Relaxed structures: amorphous SiO2/HfO2 with an oxide layer of 75% Ho and 25% Dy

Each slab has the added oxide between SiO2 below and HfO2 above. Learned potentials melted, quenched and relaxed it. DFT then relaxed only its middle, for up to 12 steps.

A slab (Dy2Hf24Ho6O108Si24), relaxed in r2SCAN:
164
Lattice="10.5 0 0 0 10.5 0 0 0 29" pbc="T T F"
O 5.556 5.339 5.186
O 2.915 6.08 5.213
O 3.831 10.454 5.226
O 4.749 7.971 5.307
O 6.627 9.704 5.33
O 1.243 9.675 5.461
O 7.293 3.114 5.738
Si 4.431 6.442 5.692
O 9.223 9.119 5.728
O 1.045 4.351 5.847
O 0.517 7.113 5.845
Si 5.069 9.499 5.766
Si 2.395 0.167 6.024
O 1.891 1.73 6.079
O 9.864 2.401 6.15
Si 1.555 5.878 6.103
Si 6.113 4.17 6.185
Si 0.204 8.68 6.237
Si 7.862 9.688 6.406
Si 0.844 2.901 6.583
Si 8.362 2.306 6.716
O 4.822 3.277 6.657
O 8.015 0.734 6.895
O 4.457 6.346 7.306
O 5.171 9.845 7.365
O 6.718 4.893 7.524
O 2.683 10.059 7.511
O 7.599 8.615 7.621
O 1.917 5.953 7.684
O 0.293 8.938 7.844
Si 4.509 2.993 8.237
O 8.348 3.036 8.187
O 0.941 3.118 8.197
Si 4.021 10.445 8.346
O 3.85 1.557 8.436
Si 3.371 5.82 8.369
Si 7.117 3.914 8.767
O 3.652 4.265 8.786
O 5.878 2.94 9.08
Si 7.804 9.049 9.215
Si 0.322 9.736 9.244
O 0.719 0.809 9.298
Si 0.814 2.391 9.631
O 3.393 6.781 9.624
O 9.25 9.687 9.625
O 6.77 10.221 9.734
O 3.872 9.768 9.802
O 1.357 8.961 10.207
O 7.669 4.281 10.267
O 7.691 7.804 10.279
O 10.034 2.943 10.445
O 2.085 2.823 10.508
Si 2.766 9.328 10.929
Si 8.6 3.152 11.117
Si 6.913 0.393 11.228
O 7.864 1.706 11.162
Si 3.643 6.467 11.189
O 5.119 6.008 11.448
O 2.586 5.293 11.624
O 5.46 0.829 11.816
Si 2.621 3.667 11.787
O 3.309 7.982 11.798
Si 8.076 8.111 11.848
O 4.2 3.224 11.958
O 9.689 7.884 12.136
O 2.571 10.345 12.139
O 7.56 9.681 12.182
O 8.655 3.89 12.544
Ho 6.527 5.027 12.612
Si 4.921 2.033 12.809
O 7.312 7.189 12.927
O 1.737 3.264 13.06
O 6.198 2.605 13.598
Si 10.238 7.656 13.666
Ho 3.168 9.343 13.891
O 3.89 1.512 13.982
O 1.329 7.867 14.03
O 10.124 6.12 14.271
Ho 9.906 3.881 14.357
O 5.821 5.363 14.473
O 0.037 1.779 14.595
O 9.366 8.707 14.567
Hf 1.975 2.141 14.77
Ho 7.057 8.596 14.831
O 5.138 9.669 14.825
O 1.989 10.496 15.358
Dy 5.934 1.336 15.538
O 1.389 4.07 15.537
Hf 1.255 6.389 15.712
Dy 10.114 10.461 15.746
O 8.418 4.004 16.002
O 7.739 0.009 16.051
O 3.133 5.994 16.056
O 7.364 6.951 16.105
Hf 6.552 5.052 16.176
O 5.479 3.343 16.487
O 2.785 2.013 16.632
O 1.876 8.038 16.759
Ho 3.43 4.044 16.988
Hf 3.087 0.016 17.173
O 9.663 1.532 17.372
O 0.042 5.964 17.352
O 4.99 0.88 17.494
O 5.049 5.76 17.572
O 9.787 9.144 17.614
Ho 8.677 7.176 17.775
O 4.259 8.857 17.753
Hf 8.955 3.316 17.881
Hf 3.289 7.088 17.905
Hf 8.309 0.12 18.295
O 7.415 2.238 18.409
O 7.556 5.177 18.384
O 7.24 8.692 18.37
O 1.777 10.4 18.535
O 2.499 5.133 18.608
Hf 5.591 1.754 19.233
Hf 5.836 5.391 19.347
Hf 0.72 5.665 19.326
Hf 0.534 9.079 19.282
Hf 5.562 9.123 19.321
O 1.867 7.477 19.357
O 9.969 4.007 19.47
O 4.854 3.683 19.594
O 6.842 0.228 19.682
O 4.784 7.169 19.729
O 9.793 7.22 19.741
O 9.618 -0.001 19.801
O 4.343 0.233 19.84
O 0.472 1.977 21.43
O 5.722 1.977 21.428
O 0.473 5.477 21.432
O 5.723 5.479 21.43
O 0.476 8.972 21.435
O 5.724 8.975 21.431
O 3.196 1.985 21.624
O 8.445 1.976 21.622
O 3.194 5.488 21.626
O 8.446 5.48 21.626
O 3.196 8.983 21.625
O 8.447 8.977 21.625
Hf 4.311 0.233 21.912
Hf 9.561 0.228 21.913
Hf 4.31 3.736 21.912
Hf 9.56 3.728 21.913
Hf 4.313 7.234 21.914
Hf 9.564 7.229 21.917
Hf 1.725 1.984 23.014
Hf 6.973 1.976 23.013
Hf 1.725 5.484 23.018
Hf 6.976 5.478 23.015
Hf 1.728 8.981 23.019
Hf 6.976 8.977 23.015
O 0.43 0.233 23.387
O 2.871 0.235 23.437
O 5.678 0.231 23.387
O 8.12 0.227 23.437
O 0.429 3.734 23.388
O 2.872 3.735 23.438
O 5.679 3.732 23.386
O 8.12 3.726 23.436
O 0.434 7.228 23.393
O 2.877 7.236 23.445
O 5.683 7.229 23.388
O 8.125 7.229 23.443

A slab (Dy2Hf24Ho6O108Si24), relaxed in r2SCAN:
164
Lattice="10.5 0 0 0 10.5 0 0 0 29" pbc="T T F"
O 7.792 6.409 5.207
O 9.318 0.576 5.321
O 5.131 6.697 5.315
O 0.735 9.336 5.345
O 4.4 3.028 5.397
O 6.5 4.325 5.36
O 9.634 3.344 5.491
O 7.236 1.981 5.646
O 1.735 3.892 5.582
O 2.828 7.731 5.604
O 10.344 5.91 5.698
Si 6.416 5.857 5.782
Si 8.843 1.992 5.981
Si 5.953 2.95 5.962
O 9.013 8.357 5.96
Si 0.259 4.372 6.101
Si 9.833 9.723 6.057
Si 9.035 6.769 6.162
Si 2.049 9.017 6.202
Si 3.193 3.701 6.31
O 2.794 10.474 6.309
Si 3.943 6.858 6.418
O 3.531 5.275 6.791
O 3.059 2.506 7.433
O 6.294 5.914 7.411
O 9.304 1.963 7.55
O 5.747 2.725 7.551
Si 2.815 0.906 7.662
O 0.318 4.396 7.729
O 8.743 6.346 7.735
O 4.352 7.884 7.654
O 1.593 8.544 7.685
O 9.842 10.011 7.657
Si 10.226 0.905 8.384
O 1.346 0.961 8.353
O 3.918 0.04 8.547
Si 7.461 5.685 8.513
O 7.516 4.09 8.83
Si 4.125 8.923 8.906
Si 6.293 3.056 9.035
O 1.55 6.23 8.972
Si 1.506 7.814 9.124
Si 0.668 4.866 9.234
O 6.845 1.618 9.625
O 7.168 6.741 9.727
O 9.527 0.934 9.83
O 7.742 9.488 9.842
O 1.603 3.731 9.949
O 5.227 3.919 9.892
O 2.901 8.34 9.853
O 5.349 8.73 9.924
O 0.316 8.287 10.11
Si 7.991 0.57 10.172
O 9.911 5.111 10.188
Si 6.828 8.215 10.297
Si 1.939 3.021 11.377
O 3.574 2.949 11.514
Si 4.746 4.163 11.479
O 1.42 1.543 11.597
Si 0.389 7.883 11.699
O 7.881 0.701 11.764
O 6.818 8.007 11.921
O 4.145 5.589 11.967
O 1.312 6.586 11.955
O 9.37 7.443 12.148
Ho 9.942 4.94 12.286
O 5.848 3.428 12.371
Ho 3.264 7.722 12.432
Ho 5.114 1.404 12.647
O 1.378 3.962 12.608
O 1.096 9.009 12.579
O 3.829 9.925 12.627
O 8.95 3.081 12.763
Si 8.4 1.622 13.004
Si 7.995 7.709 12.99
Dy 1.973 0.34 13.252
O 9.542 0.711 13.848
O 7.009 1.469 13.854
O 7.855 6.349 13.864
O 8.083 8.993 13.947
O 3.664 1.931 14.113
Ho 2.19 5.077 14.32
O 0.079 5.545 14.545
O 2.729 7.204 14.51
Si 9.041 9.988 14.806
Hf 8.908 5.745 15.476
O 10.187 9.099 15.536
O 2.243 0.1 15.582
Dy 6.99 2.228 15.849
Hf 3.354 1.691 16.004
O 8.224 0.017 16.119
O 2.314 3.693 16.053
O 8.626 3.951 16.207
Ho 1.958 8.48 16.232
O 5.148 0.621 16.338
O 5.607 3.74 16.28
O 9.011 6.909 17.036
Hf 9.084 9.018 17.437
O 3.843 8.349 17.472
Hf 5.383 9.536 17.546
O 2 6.289 17.733
O 7.08 8.53 17.733
O 0.365 2.628 17.781
O 3.835 2.666 17.812
O 7.375 2.429 17.947
Hf 1.985 4.087 18.035
O 5.583 6.152 18.025
O 0.494 8.662 17.968
Hf 9.145 3.711 18.226
Hf 5.57 4.114 18.181
O 2.536 0.314 18.563
O 8.944 0.027 18.841
O 0.12 4.992 18.787
O 7.577 4.925 18.872
O 3.699 4.845 18.98
Hf 3.809 6.85 19.009
O 5.583 0.201 19.12
Hf 7.187 6.891 19.142
Hf 0.478 6.984 19.144
Ho 0.538 1.042 19.221
Hf 3.82 1.48 19.402
Hf 7.412 1.193 19.453
O 9.057 7.736 19.627
O 2.114 2.684 19.812
O 5.632 2.708 19.834
O 5.511 7.882 19.817
O 9.063 2.5 19.856
O 2.157 7.765 19.879
O 0.344 1.428 21.461
O 3.842 1.429 21.461
O 7.343 1.43 21.462
O 0.344 6.68 21.453
O 3.845 6.681 21.453
O 7.346 6.681 21.454
O 3.841 3.955 21.648
O 3.849 9.208 21.65
O 7.347 9.209 21.647
O 0.345 3.955 21.651
O 7.343 3.957 21.65
O 0.344 9.207 21.65
Hf 2.092 2.838 21.943
Hf 5.592 2.841 21.94
Hf 9.093 2.84 21.942
Hf 2.096 8.092 21.933
Hf 5.597 8.092 21.934
Hf 9.095 8.092 21.936
Hf 0.345 0.175 23.044
Hf 3.847 0.175 23.044
Hf 7.346 0.176 23.044
Hf 0.345 5.428 23.038
Hf 3.843 5.428 23.036
Hf 7.344 5.428 23.038
O 2.092 1.468 23.419
O 5.59 1.473 23.416
O 9.096 1.471 23.416
O 2.093 6.721 23.406
O 5.594 6.723 23.408
O 9.097 6.721 23.41
O 2.095 4.278 23.468
O 5.592 4.283 23.462
O 9.093 4.28 23.465
O 2.097 9.526 23.463
O 5.599 9.529 23.465
O 9.093 9.527 23.468

A slab (Dy2Hf24Ho6O108Si24), relaxed in r2SCAN:
164
Lattice="10.5 0 0 0 10.5 0 0 0 29" pbc="T T F"
O 3.676 7.601 5.126
O 5.307 5.463 5.341
O 3.082 10.198 5.259
O 2.122 2.226 5.422
O 2.661 4.949 5.416
O 0.123 4.007 5.617
O 5.762 9.239 5.632
Si 3.829 6.07 5.723
Si 4.127 9.036 5.805
O 0.396 0.261 5.85
O 7.866 4.524 5.875
O 7.292 7.121 5.866
O 8.358 9.813 5.929
Si 1.979 0.696 5.998
O 8.884 2.026 5.975
Si 1.704 3.715 5.979
Si 6.698 5.622 6.222
Si 9.169 3.607 6.3
Si 7.172 8.71 6.298
Si 9.377 0.523 6.428
O 3.804 6.419 7.306
O 4.008 9.13 7.421
O 2.336 0.606 7.593
O 1.901 3.538 7.582
O 6.119 5.39 7.773
O 9.402 3.874 7.885
O 7.287 8.563 7.932
O 9.405 0.626 8.055
O 8.967 6.445 8.169
Si 3.455 10.267 8.417
Si 4.685 5.792 8.497
Si 9.754 5.168 8.79
O 0.86 5.498 8.842
Si 8.414 7.812 8.843
O 4.608 0.813 8.94
Si 1.992 4.284 8.994
O 9.774 8.765 8.98
O 3.56 4.755 9.153
Si 9.858 10.35 9.392
O 5.118 6.785 9.694
O 2.834 9.439 9.665
O 0.619 0.719 9.956
O 1.494 3.258 10.164
O 9.101 5.012 10.246
O 7.88 7.49 10.311
Si 4.99 1.144 10.512
O 6.599 1.078 10.61
O 8.874 10.365 10.662
Si 0.571 2.072 10.88
O 9.49 2.577 10.954
O 4.774 2.658 11.087
Si 4.833 6.711 11.291
Si 3.117 9.341 11.271
O 4.207 0.083 11.473
Si 7.6 0.238 11.52
Si 8.825 3.984 11.46
O 4.625 5.143 11.614
O 3.756 7.849 11.612
O 7.166 3.892 11.683
Si 7.448 7.885 11.785
O 6.828 9.357 11.832
Si 5.538 3.825 11.924
O 6.159 6.985 12.224
O 1.838 9.46 12.201
O 1.063 1.831 12.391
O 9.685 4.53 12.72
O 7.995 0.877 12.949
O 8.45 7.599 12.992
O 5.288 3.692 13.556
Dy 10.201 6.662 13.841
Ho 0.793 3.352 13.921
O 2.665 4.303 14.009
Ho 1.528 10.107 14.185
Si 8.187 0.223 14.448
Si 4.174 4.639 14.438
O 4.504 6.219 14.415
Dy 6.683 7.09 14.665
O 3.531 9.351 14.669
O 6.958 9.686 14.738
O 9.739 10.252 14.714
O 7.354 5.016 14.983
O 1.021 8.004 14.954
O 10.492 5.005 15.162
O 8.151 1.544 15.416
O 1.241 1.765 15.42
O 4.816 1.413 15.585
Ho 6.413 2.968 15.566
O 8.93 7.122 15.719
Ho 3.155 7.465 15.842
Hf 5.118 9.943 15.767
O 4.476 4.062 15.94
O 5.503 7.946 16.237
Hf 8.853 5.046 16.268
Hf 10.056 1.201 16.535
Ho 3.196 2.404 16.745
Hf 10.243 8.351 16.829
O 9.477 3.158 16.888
O 0.951 9.992 16.935
O 3.49 9.134 17.221
O 8.966 10.124 17.235
O 7.117 3.979 17.39
O 1.261 7.217 17.604
O 4.023 6.087 17.716
O 5.738 10.338 17.67
O 2.023 3.805 18.07
O 9.157 5.448 18.242
O 2.422 1.166 18.415
O 4.946 2.633 18.376
Hf 5.484 4.704 18.593
O 9.154 8.105 18.631
Ho 5.104 8.303 18.578
O 10.198 1.624 18.677
O 6.48 6.603 18.725
Hf 2.211 9.622 18.706
Hf 8.732 3.303 18.821
Hf 2.474 6.011 18.933
O 7.619 1.608 19.113
Hf 8.914 10.295 19.212
Hf 5.65 0.946 19.26
Hf 1.434 2.568 19.44
Hf 8.269 6.598 19.498
O 3.081 7.774 19.489
O 4.003 10.083 19.725
O 7.237 4.452 19.831
O 3.78 4.645 19.828
O 7.065 9.618 19.805
O 0.329 9.735 19.763
O 0.011 3.971 19.854
O 1.93 0.609 21.413
O 5.43 0.612 21.408
O 8.921 0.611 21.41
O 1.932 5.861 21.418
O 5.434 5.864 21.42
O 8.924 5.862 21.421
O 1.935 3.332 21.607
O 5.431 3.335 21.612
O 8.93 3.336 21.61
O 1.933 8.582 21.609
O 5.436 8.582 21.612
O 8.932 8.582 21.609
Hf 0.183 4.449 21.898
Hf 3.683 4.448 21.9
Hf 7.181 4.452 21.903
Hf 0.182 9.697 21.895
Hf 3.685 9.696 21.893
Hf 7.183 9.698 21.893
Hf 1.932 1.859 22.997
Hf 5.431 1.858 22.996
Hf 8.929 1.861 22.995
Hf 1.934 7.112 23.001
Hf 5.435 7.111 23.006
Hf 8.932 7.112 23.005
O 0.175 0.564 23.366
O 3.685 0.562 23.366
O 7.178 0.565 23.367
O 0.183 3.005 23.419
O 3.68 3.004 23.426
O 7.181 3.007 23.426
O 0.184 5.815 23.373
O 3.683 5.814 23.375
O 7.18 5.815 23.384
O 0.183 8.258 23.424
O 3.684 8.256 23.424
O 7.186 8.26 23.428

A slab (Dy2Hf24Ho6O108Si24), relaxed in r2SCAN:
164
Lattice="10.5 0 0 0 10.5 0 0 0 29" pbc="T T F"
O 2.317 4.683 5.066
O 10.159 4.002 5.229
O 4.77 3.497 5.26
O 4.715 6.122 5.337
O 7.372 3.883 5.618
Si 3.841 4.795 5.659
O 1.594 2.268 5.84
Si 1.159 3.825 5.855
O 6.919 7.622 5.87
O 6.469 1.469 6.092
Si 6.066 3.047 6.143
O 2.811 0.039 6.212
Si 8.874 3.632 6.18
O 8.157 9.908 6.213
Si 5.41 7.195 6.347
O 4.389 8.449 6.415
O 8.982 2.022 6.474
O 9.612 7.793 6.627
Si 7.846 0.887 6.769
Si 8.081 8.376 6.754
Si 2.26 1.358 6.989
Si 3.17 9.232 7.106
O 3.602 4.779 7.258
O 1.856 8.238 7.272
O 1.033 4.197 7.441
O 8.996 4.578 7.503
O 5.712 3.369 7.715
Si 0.318 7.854 7.748
O 3.384 2.216 7.801
O 5.585 6.609 7.862
O 1.217 0.791 8.091
Si 4.162 3.597 8.2
O 7.567 8.204 8.314
O 7.768 0.681 8.355
Si 10.361 4.846 8.355
O 0.245 6.421 8.521
O 3.718 9.927 8.482
O 10.392 9.069 8.724
Si 6.732 6.949 8.945
Si 0.466 10.484 9.265
O 7.415 5.636 9.536
O 4.307 4.01 9.715
Si 8.153 0.944 9.942
O 10.407 4.178 9.869
Si 3.27 10.46 9.931
O 9.81 0.849 9.962
O 6.002 7.609 10.237
O 3.68 1.464 10.328
O 1.698 10.171 10.303
O 7.584 2.351 10.415
Ho 6.317 4.036 10.501
O 4.139 9.478 10.842
O 7.688 10.311 11.06
O 2.054 3.462 11.246
Si 0.535 4.048 11.38
Si 3.335 2.496 11.546
Si 6.532 7.209 11.695
O 3.171 6.957 11.848
Si 3.854 8.39 11.924
O 6.195 5.7 12.143
O 4.569 3.31 12.194
O 0.397 5.474 12.167
O 7.911 7.918 12.154
O 5.376 8.143 12.505
Si 8.098 9.55 12.458
O 10.398 3.136 12.642
O 2.792 1.421 12.709
O 9.593 9.948 12.915
Dy 1.325 7.308 13.066
O 2.915 9.207 13.069
Ho 4.225 5.213 13.252
O 7.044 9.808 13.73
Si 2.97 0.261 13.815
Ho 10.336 1.249 13.871
O 2.146 5.376 14.137
Hf 0.096 4.685 14.241
O 10.131 6.814 14.403
O 4.449 0.095 14.461
Hf 5.324 8.79 14.473
O 4.488 7.056 14.67
O 1.741 0.539 14.827
O 8.769 4.466 14.899
O 8.679 1.368 15.234
O 1.832 7.79 15.2
O 4.562 4.506 15.303
O 0.341 2.998 15.52
Ho 6.718 0.684 15.635
Si 0.37 7.32 15.774
O 6.558 2.814 16.015
Dy 3.165 6.211 16.154
O 6 9.158 16.219
O 4.023 2.075 16.255
Hf 8.675 3.134 16.305
Si 5.021 3.339 16.333
O 0.634 5.828 16.475
Ho 1.967 2.05 16.747
O 10.336 8.491 16.708
O 7.085 0.262 17.825
O 5.011 4.042 17.799
O 7.998 4.412 17.753
O 2.403 4.074 17.857
O 4.84 7.286 17.854
O 1.967 0.235 18.007
O 2.267 7.328 18.024
O 7.513 7.549 18.095
O 9.2 2.077 18.214
Hf 6.105 8.984 18.227
Ho 6.286 5.701 18.33
Hf 0.913 8.976 18.388
Hf 1.002 5.493 18.536
O 10.428 7.121 19.1
Hf 8.348 0.612 19.328
O 4.532 1.946 19.292
O 9.736 9.59 19.292
O 10.453 4.168 19.403
O 4.526 9.32 19.424
Hf 3.663 3.751 19.536
Hf 8.601 3.801 19.573
Hf 3.602 7.344 19.596
Hf 3.249 0.528 19.663
Hf 8.668 7.674 19.692
O 4.715 5.603 19.854
O 2.189 2.246 20.122
O 2.224 5.713 20.104
O 7.713 5.719 20.067
O 2.082 9.075 20.101
O 7.289 9.254 20.05
O 7.467 2.215 20.167
O 3.37 0.452 21.749
O 8.622 0.445 21.757
O 3.368 3.954 21.753
O 8.619 3.951 21.756
O 8.616 7.45 21.755
O 3.364 7.461 21.751
O 0.845 0.453 21.944
O 6.096 0.452 21.949
O 0.843 3.954 21.945
O 0.84 7.454 21.944
O 6.091 7.452 21.947
O 6.096 3.952 21.95
Hf 1.961 2.203 22.234
Hf 7.211 2.201 22.242
Hf 1.957 5.706 22.235
Hf 7.208 5.704 22.241
Hf 1.96 9.204 22.233
Hf 7.209 9.202 22.24
Hf 9.878 0.449 23.336
Hf 4.623 0.451 23.334
Hf 4.624 3.951 23.337
Hf 9.876 3.951 23.337
Hf 4.621 7.453 23.335
Hf 9.873 7.452 23.337
O 3.332 2.204 23.706
O 8.585 2.204 23.712
O 3.328 5.707 23.706
O 8.582 5.704 23.711
O 3.331 9.208 23.706
O 8.582 9.201 23.713
O 0.525 2.201 23.757
O 5.772 2.201 23.763
O 0.522 5.703 23.76
O 5.769 5.703 23.763
O 0.524 9.202 23.76
O 5.771 9.2 23.762

A slab (Dy2Hf24Ho6O108Si24), relaxed in r2SCAN:
164
Lattice="10.5 0 0 0 10.5 0 0 0 29" pbc="T T F"
O 1.498 8.148 5.15
O 4.139 8.991 5.28
O 9.318 9.075 5.252
O 6.758 9.815 5.519
O 3.448 6.298 5.57
Si 2.994 7.885 5.753
Si 0.307 8.926 5.941
O 0.81 10.486 6.044
Si 5.265 9.789 6.206
Si 8.231 9.89 6.178
O 5.073 0.924 6.38
O 8.931 0.849 6.57
O 4.364 3.748 6.611
O 0.397 2.699 6.822
Si 3.603 5.219 6.831
Si 0.012 1.104 6.933
Si 4.455 2.186 7.217
O 2.082 4.79 7.261
O 2.952 1.601 7.416
O 2.825 8.132 7.361
O 10.45 8.149 7.359
O 5.263 8.869 7.583
O 8.076 9.159 7.611
Si 1.056 3.74 7.931
O 4.382 6.175 7.938
O 8.307 6.559 8.03
Si 4.171 7.804 8.219
Si 9.045 8.014 8.189
O 0.596 0.721 8.431
O 5.297 2.321 8.616
Si 2.056 1.378 8.749
O 6.665 4.502 8.731
O 10.365 4.466 8.737
O 1.81 2.929 9.156
Si 7.624 5.719 9.265
Si 5.756 3.513 9.627
O 3.743 8.029 9.744
O 2.816 0.463 9.844
O 9.274 8.275 9.753
Si 10.034 4.321 10.33
O 4.579 4.395 10.332
O 8.572 4.938 10.314
O 7.09 6.903 10.272
O 9.996 2.774 10.841
O 6.637 2.913 10.829
Si 8.28 7.844 10.981
Si 2.912 7.766 11.107
O 1.315 7.604 11.238
Si 3.517 0.223 11.284
O 0.506 5.149 11.303
O 0.144 0.248 11.437
O 5.025 0.575 11.402
O 7.604 9.034 11.745
Si 4.238 4.972 11.814
O 3.521 6.437 11.77
Si 9.778 1.584 11.874
O 3.249 9.174 11.917
O 9.285 7.06 12.001
O 8.198 1.342 12.132
Si 0.33 6.574 12.1
Si 7.27 2.747 12.282
O 2.575 1.082 12.366
O 5.625 5.441 12.636
Si 1.128 0.407 12.735
O 3.51 3.9 12.707
O 8.201 3.856 12.934
Dy 6.434 10.317 12.863
O 0.125 1.641 13.352
O 6.234 2.315 13.462
O 0.702 6.45 13.653
O 5.561 8.165 13.661
Si 5.498 6.553 13.801
O 1.311 9.865 13.905
Ho 3.922 2.469 14.171
O 4.602 0.383 14.411
Ho 3.452 9.08 14.621
O 4.152 6.229 14.676
Ho 7.288 4.101 14.827
O 6.788 6.253 14.778
O 7.38 10.045 14.92
Ho 0.704 0.837 15.639
Ho 0.036 6.116 15.618
Hf 7.135 8.158 15.556
O 2.199 2.377 15.654
O 5.386 3.133 15.829
O 9.157 4.357 15.809
O 9.104 7.791 15.931
Ho 5.959 0.718 16.125
O 2.164 5.078 16.064
Si 3.359 6.16 16.097
O 2.64 7.609 16.2
O 5.3 8.898 16.245
O 2.367 10.151 16.168
O 0.065 2.309 17.286
Hf 1.838 3.434 17.314
O 4.359 5.725 17.336
O 7.326 2.371 17.4
O 7.101 7.693 17.635
O 0.248 10.288 17.6
O 7.295 4.942 17.694
O 4.322 0.263 17.786
Hf 5.645 3.681 17.829
Hf 9.003 3.694 17.819
O 0.256 4.876 17.761
Hf 2.074 9.11 17.785
O 7.203 10.243 17.785
O 3.716 3.118 18.015
Dy 9.111 8.831 17.98
O 0.674 7.66 18.076
Hf 5.496 8.96 18.321
O 3.585 8.113 18.662
Hf 0.23 1.085 19.21
O 1.83 2.311 19.193
Hf 7.314 6.303 19.246
Hf 7.358 1.095 19.284
Hf 3.761 1.4 19.29
Hf 0.221 6.155 19.318
Hf 3.991 6.274 19.338
O 5.666 2.284 19.355
O 9.058 2.27 19.364
O 9.021 7.348 19.499
O 2.084 10.273 19.596
O 5.546 4.932 19.665
O 9.041 4.878 19.677
O 2.15 5.397 19.674
O 5.695 7.447 19.701
O 9.09 10.256 19.763
O 5.681 10.264 19.864
O 0.35 0.911 21.405
O 3.835 0.904 21.399
O 7.355 0.906 21.404
O 0.352 6.161 21.399
O 3.852 6.157 21.403
O 7.333 6.16 21.404
O 0.346 3.638 21.602
O 3.845 3.628 21.586
O 7.34 3.634 21.592
O 0.35 8.884 21.592
O 3.849 8.88 21.594
O 7.352 8.884 21.602
Hf 9.093 4.749 21.885
Hf 2.098 4.751 21.883
Hf 5.59 4.753 21.887
Hf 2.099 10.001 21.885
Hf 5.598 9.995 21.883
Hf 9.102 10.002 21.891
Hf 0.347 2.165 22.988
Hf 3.842 2.164 22.98
Hf 7.343 2.167 22.983
Hf 0.35 7.417 22.982
Hf 3.848 7.413 22.987
Hf 7.347 7.413 22.988
O 5.593 0.873 23.347
O 2.094 0.873 23.36
O 9.1 0.875 23.362
O 2.1 3.315 23.411
O 5.59 3.313 23.411
O 9.089 3.314 23.41
O 2.1 6.124 23.354
O 5.593 6.121 23.365
O 9.095 6.123 23.351
O 2.098 8.566 23.413
O 5.597 8.563 23.414
O 9.103 8.563 23.414

A slab (Dy2Hf24Ho6O108Si24), relaxed in r2SCAN:
164
Lattice="10.5 0 0 0 10.5 0 0 0 29" pbc="T T F"
O 9.98 6.447 5.021
O 8.835 9.25 5.042
O 8.344 1.584 5.448
O 1.002 4.284 5.367
Si 9.176 7.733 5.66
O 4.013 0.08 5.823
O 3.7 4.014 5.785
O 8.813 4.104 5.763
O 5.351 8.254 5.815
O 2.123 1.965 5.888
Si 10.143 5.045 5.862
O 7.734 7.048 5.852
Si 8.335 0.041 5.971
O 6.27 3.27 6.033
Si 2.203 3.553 6.193
O 1.362 9.98 6.247
Si 7.845 2.907 6.284
O 6.756 10.362 6.31
O 5.545 5.747 6.403
Si 5.262 9.753 6.439
Si 2.582 0.539 6.475
Si 6.294 7.138 6.533
Si 5.084 4.227 6.601
O 10.095 8.07 6.956
O 9.394 0.018 7.226
Si 0.196 9.522 7.312
O 10.331 5.324 7.464
O 1.98 3.914 7.781
O 7.871 2.614 7.899
O 4.989 9.603 8.026
O 2.798 0.661 8.074
O 6.611 7.559 8.08
O 4.756 4.007 8.17
Si 0.583 4.335 8.51
O 10.26 2.956 8.683
O 0.914 9.46 8.76
Si 5.846 8.701 9.065
Si 8.778 2.79 9.199
Si 2.038 10.464 9.3
Si 5.044 3.8 9.815
O 8.724 1.347 9.908
O 6.449 10.004 9.912
O 0.624 4.971 9.989
O 1.285 1.138 10.117
O 5.719 2.273 10.119
O 8.587 4.142 10.095
O 5.987 5.098 10.163
O 5.189 7.697 10.151
O 2.981 9.613 10.282
O 9.458 6.823 10.439
Si 9.681 5.231 10.743
Si 5.993 0.801 10.846
O 3.741 3.866 10.852
Si 5.903 6.499 11.041
O 8.984 9.432 11.106
Si 8.731 0.515 11.272
Si 8.819 7.839 11.543
O 7.285 7.263 11.58
O 4.707 0.331 11.716
Si 1.112 1.387 11.681
Si 3.377 9.921 11.829
O 7.276 0.89 11.904
O 1.575 2.882 12.044
O 10.01 1.235 12.13
O 9.634 4.949 12.312
O 5.119 6.126 12.346
O 2 0.234 12.412
Si 3.118 3.52 12.35
O 3.403 8.723 12.847
O 9.567 7.747 12.967
O 4.018 2.494 13.157
O 2.701 4.655 13.482
Ho 9.871 3.259 13.629
Ho 1.032 8.724 13.872
Ho 4.258 6.989 14.011
O 2.067 6.903 14.17
O 8.082 3.918 14.517
Dy 8.796 6.132 14.509
O 1.014 2.27 14.705
O 0.235 4.976 14.72
Si 1.798 5.382 14.671
O 9.951 10.12 14.802
Ho 3.426 1.718 15.046
O 2.12 10.206 15.13
O 5.158 5.528 15.425
O 7.465 8.241 15.392
O 10.383 7.543 15.593
Hf 0.722 0.752 15.863
O 4.544 8.063 15.931
O 4.813 0.367 16.142
Dy 6.446 3.991 16.057
O 2.339 5.404 16.217
Hf 9.094 8.988 16.223
Hf 5.967 9.263 16.509
O 4.417 2.884 16.564
O 8.031 5.598 16.572
O 7.744 10.494 16.706
O 2.177 1.585 17.198
Ho 4.307 6.332 17.225
Ho 0.746 6.505 17.402
O 10.376 10.278 17.604
O 6.598 2.433 17.923
Hf 4.396 1.391 17.964
O 6.369 7.759 18.022
O 9.325 7.786 17.997
O 2.542 7.504 18.093
O 9.706 2.185 18.192
O 5.888 5.081 18.31
Hf 8.026 1.07 18.358
Hf 7.874 6.194 18.412
O 5.757 10.323 18.487
O 10.044 5.178 18.582
Hf 1.135 1.041 18.856
O 3.026 0.044 18.974
Hf 6.244 3.56 19.638
Hf 9.642 3.614 19.694
Hf 2.567 8.698 19.692
Hf 6.285 8.843 19.742
O 8.109 10.054 19.662
O 4.624 2.363 19.826
Hf 9.738 8.788 19.756
O 7.91 4.779 19.855
O 0.837 7.516 20.142
O 4.451 7.963 20.137
O 0.807 10.019 20.068
O 7.904 2.291 20.151
O 0.842 2.489 20.17
O 7.913 7.558 20.187
O 2.652 3.542 21.824
O 6.157 3.546 21.826
O 9.654 3.543 21.82
O 2.667 8.796 21.831
O 6.163 8.797 21.836
O 9.658 8.792 21.833
O 2.658 1.019 22.021
O 6.159 1.023 22.027
O 9.659 1.018 22.015
O 2.658 6.272 22.018
O 6.158 6.273 22.026
O 9.659 6.271 22.019
Hf 0.907 2.137 22.305
Hf 4.407 2.138 22.312
Hf 7.91 2.138 22.308
Hf 0.909 7.388 22.313
Hf 4.41 7.389 22.318
Hf 7.91 7.391 22.318
Hf 2.655 4.802 23.405
Hf 6.157 4.803 23.41
Hf 9.656 4.801 23.403
Hf 2.66 10.054 23.413
Hf 6.16 10.055 23.417
Hf 9.661 10.056 23.411
O 0.907 0.705 23.836
O 4.407 0.705 23.841
O 7.913 0.706 23.838
O 0.905 3.512 23.774
O 4.406 3.512 23.779
O 7.907 3.513 23.777
O 0.907 5.952 23.834
O 4.404 5.951 23.841
O 7.909 5.953 23.838
O 0.912 8.763 23.782
O 4.41 8.765 23.787
O 7.91 8.764 23.79
